Relaxed structures from a DFT study of HCOOH adsorbed on dried amorphous SiO2, with strained, exposed Si and 1.4 free OH per nm²

They can include metastable forms and reference structures, such as a clean host or a free molecule. Learned potentials proposed many of the starting structures, and made any amorphous part.

A slab (CH10O60Si29), relaxed in r2SCAN+rVV10 with the first 34 atoms held:
100
Lattice="12.0481 0 0 -0.1842 12.0409 0 0 0 27" pbc="T T F"
H 6.495 8.504 5
H 1.397 2.37 5.221
H 5.891 4.253 5.189
H 11.44 11.547 5.236
O 0.269 11.591 5.618
O 0.771 2.226 5.933
O 8.161 3.645 6.092
H 10.633 4.226 6.212
Si 6.606 3.958 6.436
Si 6.571 8.685 6.449
Si 0.771 0.764 6.654
O 7.192 10.182 6.744
H 2.94 4.14 6.884
Si 9.444 3.98 7.027
O 5.941 2.668 7.147
O 7.549 7.546 7.092
O 5.076 8.57 7.086
O 2.237 0.405 7.21
O 6.488 5.182 7.481
O 9.145 0.083 7.704
O 11.695 0.874 7.784
O 9.067 5.368 7.81
O 3.884 10.753 7.875
O 9.703 2.679 7.951
Si 7.654 6.183 7.968
Si 7.948 10.878 8
Si 3.326 0.06 8.346
Si 10.2 1.178 8.301
Si 4.285 9.267 8.312
O 8.806 9.659 8.647
O 2.967 8.441 8.835
O 6.863 11.426 9.101
O 5.329 9.28 9.562
O 2.308 11.819 9.685
Si 3.13 4.316 8.322
O 3.183 5.909 8.469
Si 5.379 2.479 8.629
O 4.463 1.158 8.659
O 4.481 3.747 9.014
O 1.938 3.602 9.127
O 6.698 2.493 9.543
O 7.348 6.399 9.544
Si 2.877 7.023 9.567
O 10.433 1.16 9.905
O 1.397 6.733 10.163
O 11.809 3.38 10.302
Si 9.094 9.46 10.254
Si 1.351 3.343 10.609
O 9.123 3.252 10.648
O 10.545 10.056 10.602
Si 7.734 2.429 10.746
O 4.08 7.107 10.663
Si 7.097 11.575 10.697
Si 10.571 2.501 10.832
O 8.975 7.941 10.789
O 8.143 0.872 10.957
Si 7.685 6.97 11.017
Si 5.014 8.415 10.953
Si 1.938 0.281 11.13
O 7.979 10.293 11.099
O 1.914 1.918 11.181
O 0.239 11.834 11.415
O 6.416 7.859 11.543
O 1.726 4.594 11.607
Si 1.136 6.125 11.649
O 5.84 11.764 11.718
Si 11.258 10.699 11.902
O 4.218 9.368 11.985
O 6.976 2.89 12.078
O 7.994 5.823 12.12
O 11.654 6.074 12.197
O 2.707 11.613 12.245
O 10.977 2.29 12.375
O 1.836 7.28 12.58
O 0.071 9.509 12.58
O 10.076 11.305 12.882
H 10.325 1.997 13.027
Si 3.447 10.374 12.997
Si 1.07 8.497 13.367
Si 5.961 11.884 13.365
Si 7.489 2.446 13.544
O 8.821 1.462 13.661
Si 8.253 5.476 13.704
O 7.42 11.198 13.729
Si 11.373 6.202 13.82
O 2.327 9.482 13.829
Si 8.896 11.881 13.83
O 4.644 11.084 13.902
O 6.288 1.38 13.973
O 9.777 5.968 14.034
O 7.978 3.891 14.133
O -0.005 7.645 14.302
H -0.051 4.157 14.492
H 7.06 7.205 14.476
O 0.158 5.084 14.641
O 7.201 6.271 14.639
O 11.324 0.939 15.266
O 9.372 11.594 15.401
C 10.661 0.15 15.881
H 10.683 11.863 16.908

A slab (CH10O60Si29), relaxed in r2SCAN+rVV10 with the first 34 atoms held:
100
Lattice="12.0481 0 0 -0.1842 12.0409 0 0 0 27" pbc="T T F"
H 6.495 8.504 5
H 1.397 2.37 5.221
H 5.891 4.253 5.189
H 11.44 11.547 5.236
O 0.269 11.591 5.618
O 0.771 2.226 5.933
O 8.161 3.645 6.092
H 10.633 4.226 6.212
Si 6.606 3.958 6.436
Si 6.571 8.685 6.449
Si 0.771 0.764 6.654
O 7.192 10.182 6.744
H 2.94 4.14 6.884
Si 9.444 3.98 7.027
O 5.941 2.668 7.147
O 7.549 7.546 7.092
O 5.076 8.57 7.086
O 2.237 0.405 7.21
O 6.488 5.182 7.481
O 9.145 0.083 7.704
O 11.695 0.874 7.784
O 9.067 5.368 7.81
O 3.884 10.753 7.875
O 9.703 2.679 7.951
Si 7.654 6.183 7.968
Si 7.948 10.878 8
Si 3.326 0.06 8.346
Si 10.2 1.178 8.301
Si 4.285 9.267 8.312
O 8.806 9.659 8.647
O 2.967 8.441 8.835
O 6.863 11.426 9.101
O 5.329 9.28 9.562
O 2.308 11.819 9.685
Si 2.974 4.296 8.357
O 3.066 5.888 8.525
Si 5.339 2.507 8.634
O 4.485 1.142 8.652
O 4.329 3.696 9.006
O 1.739 3.651 9.214
O 6.589 2.647 9.65
O 7.397 6.402 9.551
Si 2.863 7.043 9.608
O 10.463 1.078 9.87
O 1.407 6.803 10.283
Si 9.117 9.522 10.274
O 9.165 3.243 10.556
O 4.096 7.122 10.67
O 10.536 10.162 10.718
Si 7.076 11.618 10.679
Si 7.728 2.516 10.764
Si 1.366 3.324 10.771
O 9.023 7.993 10.778
O 8.112 0.938 10.859
Si 10.452 2.293 10.929
O 11.807 3.156 10.893
Si 7.749 7.003 11.014
Si 5.058 8.416 10.955
O 7.966 10.339 11.082
Si 2.033 0.295 11.162
O 2.094 1.935 11.224
O 6.461 7.862 11.515
O 0.318 11.912 11.498
O 5.797 11.911 11.645
O 1.775 4.631 11.691
Si 1.2 6.174 11.767
O 4.321 9.388 12.01
Si 11.347 10.75 12.002
O 8.095 5.881 12.129
O 7.197 2.954 12.201
O 10.207 1.584 12.342
O 2.833 11.641 12.253
O 11.736 6.142 12.354
O 0.242 9.547 12.542
O 1.955 7.296 12.7
Si 3.615 10.434 13.019
O 10.266 11.312 13.137
Si 9.337 0.496 13.228
Si 6.276 0.047 13.275
O 7.699 11.688 13.313
Si 1.214 8.581 13.418
Si 7.565 2.652 13.755
Si 8.282 5.699 13.755
O 2.48 9.561 13.868
O 4.854 11.173 13.868
O 6.253 1.56 13.99
H 4.6 2.35 14.034
O 3.756 2.859 14.036
Si 11.398 6.388 13.953
C 4.058 4.14 14.144
O 9.791 6.228 14.116
O 8.016 4.138 14.249
O 5.188 4.575 14.216
H 3.156 4.763 14.167
O 8.811 1.698 14.256
O 0.108 7.802 14.377
H 6.367 6.255 14.627
O 7.253 6.637 14.565
O 0.09 5.267 14.869
H 11.675 4.44 15.012

A slab (CH10O60Si29), relaxed in r2SCAN+rVV10 with the first 34 atoms held:
100
Lattice="12.0481 0 0 -0.1842 12.0409 0 0 0 27" pbc="T T F"
H 6.495 8.504 5
H 1.397 2.37 5.221
H 5.891 4.253 5.189
H 11.44 11.547 5.236
O 0.269 11.591 5.618
O 0.771 2.226 5.933
O 8.161 3.645 6.092
H 10.633 4.226 6.212
Si 6.606 3.958 6.436
Si 6.571 8.685 6.449
Si 0.771 0.764 6.654
O 7.192 10.182 6.744
H 2.94 4.14 6.884
Si 9.444 3.98 7.027
O 5.941 2.668 7.147
O 7.549 7.546 7.092
O 5.076 8.57 7.086
O 2.237 0.405 7.21
O 6.488 5.182 7.481
O 9.145 0.083 7.704
O 11.695 0.874 7.784
O 9.067 5.368 7.81
O 3.884 10.753 7.875
O 9.703 2.679 7.951
Si 7.654 6.183 7.968
Si 7.948 10.878 8
Si 3.326 0.06 8.346
Si 10.2 1.178 8.301
Si 4.285 9.267 8.312
O 8.806 9.659 8.647
O 2.967 8.441 8.835
O 6.863 11.426 9.101
O 5.329 9.28 9.562
O 2.308 11.819 9.685
Si 2.947 4.274 8.373
Si 5.341 2.512 8.627
O 3.027 5.867 8.559
O 4.494 1.137 8.66
O 4.314 3.683 9.013
O 1.717 3.597 9.227
O 7.395 6.433 9.544
O 6.655 2.7 9.55
Si 2.868 7.045 9.628
O 10.396 1.029 9.886
Si 9.221 9.537 10.227
O 1.437 6.808 10.352
O 10.733 10.029 10.493
O 9.208 3.21 10.728
O 4.128 7.126 10.662
Si 7.152 11.64 10.675
Si 7.698 2.6 10.757
Si 1.358 3.257 10.793
O 9.048 8.029 10.769
O 8.025 1.03 10.918
Si 10.438 2.159 11.041
O 11.816 2.998 10.978
Si 7.755 7.073 10.981
Si 5.061 8.436 10.957
O 8.184 10.47 11.07
Si 2.078 0.266 11.18
O 2.139 1.9 11.257
O 6.495 7.955 11.503
O 0.369 11.846 11.489
O 1.767 4.571 11.689
O 5.91 11.764 11.709
Si 1.234 6.117 11.813
Si 11.472 10.571 11.837
O 4.324 9.376 12.032
O 6.982 3.211 12.05
O 8.074 5.973 12.113
O 0.415 9.397 12.35
O 2.886 11.632 12.276
O 10.235 1.389 12.45
O 11.759 6.09 12.378
O 2.02 7.18 12.788
O 10.297 10.959 12.902
Si 3.66 10.429 13.059
Si 6.347 0.063 13.311
Si 9.581 0.216 13.396
Si 1.279 8.511 13.403
O 7.802 11.774 13.523
Si 7.261 2.911 13.61
Si 8.186 5.866 13.736
O 6.202 1.63 13.836
O 2.508 9.537 13.886
O 4.917 11.164 13.904
Si 11.392 6.36 13.965
O 8.608 2.172 14.133
O 9.767 6.158 14.102
O 7.504 4.428 14.203
O 0.081 7.814 14.333
H 9.41 2.682 14.363
O 7.282 6.954 14.519
H 7.603 7.856 14.564
O 10.253 0.349 14.948
O 0.062 5.297 14.945
H 11.741 4.413 15.057
O 10.957 2.489 15.164
C 10.919 1.326 15.522
H 11.459 0.974 16.41

A slab (CH10O60Si29), relaxed in r2SCAN+rVV10 with the first 34 atoms held:
100
Lattice="12.0481 0 0 -0.1842 12.0409 0 0 0 27" pbc="T T F"
H 6.495 8.504 5
H 1.397 2.37 5.221
H 5.891 4.253 5.189
H 11.44 11.547 5.236
O 0.269 11.591 5.618
O 0.771 2.226 5.933
O 8.161 3.645 6.092
H 10.633 4.226 6.212
Si 6.606 3.958 6.436
Si 6.571 8.685 6.449
Si 0.771 0.764 6.654
O 7.192 10.182 6.744
H 2.94 4.14 6.884
Si 9.444 3.98 7.027
O 5.941 2.668 7.147
O 7.549 7.546 7.092
O 5.076 8.57 7.086
O 2.237 0.405 7.21
O 6.488 5.182 7.481
O 9.145 0.083 7.704
O 11.695 0.874 7.784
O 9.067 5.368 7.81
O 3.884 10.753 7.875
O 9.703 2.679 7.951
Si 7.654 6.183 7.968
Si 7.948 10.878 8
Si 3.326 0.06 8.346
Si 10.2 1.178 8.301
Si 4.285 9.267 8.312
O 8.806 9.659 8.647
O 2.967 8.441 8.835
O 6.863 11.426 9.101
O 5.329 9.28 9.562
O 2.308 11.819 9.685
Si 3.005 4.278 8.364
O 3.079 5.873 8.532
Si 5.362 2.489 8.63
O 4.486 1.138 8.655
O 4.368 3.69 9.019
O 1.776 3.612 9.214
O 6.685 2.576 9.548
O 7.376 6.418 9.544
Si 2.868 7.036 9.603
O 10.404 1.047 9.883
Si 9.159 9.51 10.245
O 1.415 6.788 10.284
O 10.639 10.061 10.555
O 9.191 3.19 10.712
O 4.103 7.118 10.665
Si 7.107 11.605 10.691
Si 7.712 2.525 10.773
Si 1.373 3.286 10.764
O 9.02 7.99 10.775
O 11.82 3.093 10.861
O 8.076 0.952 11.001
Si 10.481 2.206 11.014
Si 7.729 7.031 10.997
Si 5.043 8.425 10.952
O 8.057 10.368 11.079
Si 2.034 0.273 11.164
O 2.106 1.911 11.253
O 6.453 7.895 11.524
O 0.322 11.868 11.453
O 1.764 4.599 11.681
O 5.827 11.791 11.674
Si 1.198 6.138 11.757
Si 11.34 10.686 11.884
O 4.284 9.36 12.022
O 6.963 3.119 12.051
O 8.04 5.907 12.116
O 11.72 6.1 12.323
O 2.821 11.62 12.268
O 10.418 1.473 12.436
O 0.246 9.503 12.482
O 1.936 7.252 12.713
O 10.158 11.156 12.904
Si 3.598 10.416 13.035
Si 6.271 0.03 13.298
Si 9.381 0.498 13.342
Si 1.186 8.55 13.389
O 7.691 11.682 13.498
Si 7.341 2.744 13.586
Si 8.211 5.729 13.729
O 6.15 1.585 13.866
O 8.682 1.943 13.923
Si 11.376 6.334 13.916
O 2.446 9.533 13.874
O 4.84 11.136 13.892
O 9.774 6.078 14.096
O 7.611 4.257 14.203
O 0.04 7.781 14.338
H 6.443 6.869 14.466
O 7.398 6.87 14.551
H 11.782 4.364 14.857
O 0.099 5.252 14.855
O 10.03 0.242 15.072
H 9.273 10.315 15.085
C 9.744 11.162 15.582
O 10.19 10.917 16.776
H 10.6 11.72 17.14

A slab (CH10O60Si29), relaxed in r2SCAN+rVV10 with the first 34 atoms held:
100
Lattice="12.0481 0 0 -0.1842 12.0409 0 0 0 27" pbc="T T F"
H 6.495 8.504 5
H 1.397 2.37 5.221
H 5.891 4.253 5.189
H 11.44 11.547 5.236
O 0.269 11.591 5.618
O 0.771 2.226 5.933
O 8.161 3.645 6.092
H 10.633 4.226 6.212
Si 6.606 3.958 6.436
Si 6.571 8.685 6.449
Si 0.771 0.764 6.654
O 7.192 10.182 6.744
H 2.94 4.14 6.884
Si 9.444 3.98 7.027
O 5.941 2.668 7.147
O 7.549 7.546 7.092
O 5.076 8.57 7.086
O 2.237 0.405 7.21
O 6.488 5.182 7.481
O 9.145 0.083 7.704
O 11.695 0.874 7.784
O 9.067 5.368 7.81
O 3.884 10.753 7.875
O 9.703 2.679 7.951
Si 7.654 6.183 7.968
Si 7.948 10.878 8
Si 3.326 0.06 8.346
Si 10.2 1.178 8.301
Si 4.285 9.267 8.312
O 8.806 9.659 8.647
O 2.967 8.441 8.835
O 6.863 11.426 9.101
O 5.329 9.28 9.562
O 2.308 11.819 9.685
Si 3.093 4.313 8.329
O 3.157 5.904 8.495
Si 5.374 2.486 8.628
O 4.472 1.152 8.664
O 4.436 3.727 9.016
O 1.874 3.618 9.13
O 6.702 2.558 9.529
O 7.338 6.402 9.542
Si 2.868 7.032 9.584
O 10.44 1.152 9.896
O 1.391 6.751 10.195
Si 9.09 9.454 10.253
O 11.796 3.383 10.466
Si 1.361 3.356 10.64
O 10.553 10.032 10.571
O 9.128 3.241 10.722
O 4.066 7.125 10.68
Si 7.101 11.57 10.725
Si 7.708 2.441 10.755
O 8.963 7.935 10.788
O 8.134 0.89 10.901
Si 10.553 2.454 10.854
Si 7.663 6.977 11.017
Si 4.999 8.438 10.968
Si 1.949 0.299 11.107
O 8.011 10.305 11.114
O 1.941 1.934 11.193
O 0.247 11.851 11.276
O 6.404 7.876 11.542
O 1.764 4.604 11.623
Si 1.145 6.123 11.675
Si 11.327 10.694 11.815
O 5.909 11.733 11.826
O 4.192 9.393 11.995
O 6.908 2.869 12.069
O 7.958 5.819 12.113
O 11.662 6.043 12.216
O 2.632 11.6 12.244
O 10.87 1.993 12.377
O 0.133 9.501 12.48
O 1.84 7.255 12.628
O 10.276 11.44 12.837
Si 3.387 10.382 13.009
Si 10.206 0.911 13.363
Si 1.056 8.495 13.357
Si 7.421 2.431 13.54
Si 5.889 11.852 13.495
O 8.704 1.42 13.615
Si 8.208 5.47 13.697
Si 11.335 6.223 13.825
O 2.288 9.477 13.851
O 4.473 11.166 13.932
O 6.237 1.385 14.018
O 9.746 5.944 14.015
O 7.916 3.889 14.118
O 7.057 10.929 14.109
O -0.069 7.688 14.266
O 7.181 6.284 14.64
H 7.131 7.238 14.556
H 7.787 11.292 14.626
H 11.898 4.233 14.687
O 0.124 5.153 14.71
O 11.017 1.059 14.824
O 9.384 11.693 15.81
C 10.543 0.357 15.858
H 11.152 0.504 16.759
